Relaxed structures from a DFT study of NH3 adsorbed on bare Si0.5Ge0.5(100), with buckled dimers (p(2×2))

They can include metastable forms and reference structures, such as a clean host or a free molecule. Learned potentials proposed many of the starting structures, and made any amorphous part.

A slab (Ge28H19NSi28), relaxed in r2SCAN+rVV10 with the first 32 atoms held:
76
Lattice="11.0667 0 0 0 11.0667 0 0 0 27" pbc="T T F"
H 3.598 0.842 5.015
H 9.121 0.841 5.006
H 4.704 1.916 5.021
H 10.257 1.954 5.036
H 0.807 3.582 5.037
H 6.372 3.599 5.017
H 1.93 4.685 5.029
H 7.483 4.721 5.046
H 9.133 6.326 5.044
H 3.584 6.371 5
H 4.724 7.489 5.036
H 10.237 7.505 5.044
H 0.831 9.102 5.049
H 6.342 9.119 5.042
H 1.928 10.234 5.017
H 7.467 10.225 5.018
Ge 2.767 0 5.959
Ge 8.3 0 5.959
Si 0 2.767 5.959
Ge 5.533 2.767 5.959
Ge 2.767 5.533 5.959
Si 8.3 5.533 5.959
Si 0 8.3 5.959
Si 5.533 8.3 5.959
Si 1.383 1.383 7.343
Ge 6.917 1.383 7.343
Si 4.15 4.15 7.343
Ge 9.683 4.15 7.343
Si 1.383 6.917 7.343
Si 6.917 6.917 7.343
Ge 4.15 9.683 7.343
Ge 9.683 9.683 7.343
Si 2.712 2.828 8.673
Si 0.041 5.521 8.698
Ge 5.543 5.519 8.725
Ge 2.772 8.255 8.741
Si 8.243 8.322 8.689
Si 5.544 11.059 8.715
Ge 0.006 0.032 8.764
Ge 8.346 2.721 8.789
Ge 4.092 1.392 9.975
Ge 9.643 6.903 9.971
Si 1.406 9.668 10.045
Si 6.944 4.138 10.063
Si 1.357 4.154 10.138
Si 9.732 1.385 10.238
Ge 4.187 6.905 10.233
Ge 6.89 9.685 10.179
Si 2.757 11.05 11.34
Ge 5.519 2.773 11.401
Si 8.269 5.543 11.359
Ge 11.027 8.315 11.371
Si 0.048 2.772 11.571
Ge 2.721 5.515 11.634
Si 5.534 8.316 11.653
Ge 8.347 11.053 11.651
Si 1.509 1.329 12.798
Ge 9.618 4.207 12.866
Si 7.04 6.91 12.873
Si 9.702 9.527 12.94
Si 4.034 9.742 12.856
Ge 6.971 1.523 13.019
Ge 4.085 4.017 13.044
Ge 1.442 7.119 13.012
Si 4.841 0.707 13.634
Si 10.39 6.32 13.647
Si 6.211 4.867 13.676
Si 0.565 10.518 13.856
Ge 3.116 2.205 14.486
Ge 7.911 3.31 14.521
Ge 8.696 7.862 14.467
Ge 2.373 8.909 14.51
H 10.311 0.836 15.491
N 0.028 0.191 15.59
H 0.811 0.712 15.99
H 10.823 10.527 16.245

A slab (Ge28H19NSi28), relaxed in r2SCAN+rVV10 with the first 32 atoms held:
76
Lattice="11.0667 0 0 0 11.0667 0 0 0 27" pbc="T T F"
H 3.598 0.842 5.015
H 9.121 0.841 5.006
H 4.704 1.916 5.021
H 10.257 1.954 5.036
H 0.807 3.582 5.037
H 6.372 3.599 5.017
H 1.93 4.685 5.029
H 7.483 4.721 5.046
H 9.133 6.326 5.044
H 3.584 6.371 5
H 4.724 7.489 5.036
H 10.237 7.505 5.044
H 0.831 9.102 5.049
H 6.342 9.119 5.042
H 1.928 10.234 5.017
H 7.467 10.225 5.018
Ge 2.767 0 5.959
Ge 8.3 0 5.959
Si 0 2.767 5.959
Ge 5.533 2.767 5.959
Ge 2.767 5.533 5.959
Si 8.3 5.533 5.959
Si 0 8.3 5.959
Si 5.533 8.3 5.959
Si 1.383 1.383 7.343
Ge 6.917 1.383 7.343
Si 4.15 4.15 7.343
Ge 9.683 4.15 7.343
Si 1.383 6.917 7.343
Si 6.917 6.917 7.343
Ge 4.15 9.683 7.343
Ge 9.683 9.683 7.343
Si 2.712 2.828 8.673
Si 0.042 5.521 8.698
Ge 5.543 5.52 8.725
Ge 2.771 8.255 8.741
Si 8.243 8.322 8.688
Si 5.544 11.06 8.716
Ge 0.006 0.032 8.764
Ge 8.346 2.721 8.789
Ge 4.093 1.393 9.975
Ge 9.644 6.904 9.971
Si 1.407 9.669 10.046
Si 6.945 4.139 10.062
Si 1.357 4.153 10.138
Si 9.732 1.385 10.238
Ge 4.187 6.906 10.233
Ge 6.89 9.685 10.179
Si 2.758 11.051 11.341
Ge 5.521 2.773 11.402
Si 8.27 5.544 11.357
Ge 11.028 8.315 11.372
Si 0.048 2.772 11.571
Ge 2.72 5.515 11.633
Si 5.534 8.316 11.653
Ge 8.347 11.053 11.651
Si 1.508 1.329 12.799
Ge 9.617 4.208 12.866
Si 7.039 6.909 12.871
Si 9.701 9.526 12.94
Si 4.033 9.742 12.857
Ge 6.971 1.523 13.019
Ge 4.084 4.017 13.044
Ge 1.442 7.119 13.012
Si 4.84 0.708 13.634
Si 10.389 6.32 13.645
Si 6.209 4.866 13.674
Si 0.563 10.518 13.856
Ge 3.116 2.205 14.485
Ge 7.91 3.31 14.521
Ge 8.693 7.861 14.466
Ge 2.371 8.909 14.511
H 10.301 0.833 15.489
N 0.023 0.193 15.588
H 0.804 0.721 15.984
H 10.826 10.528 16.244
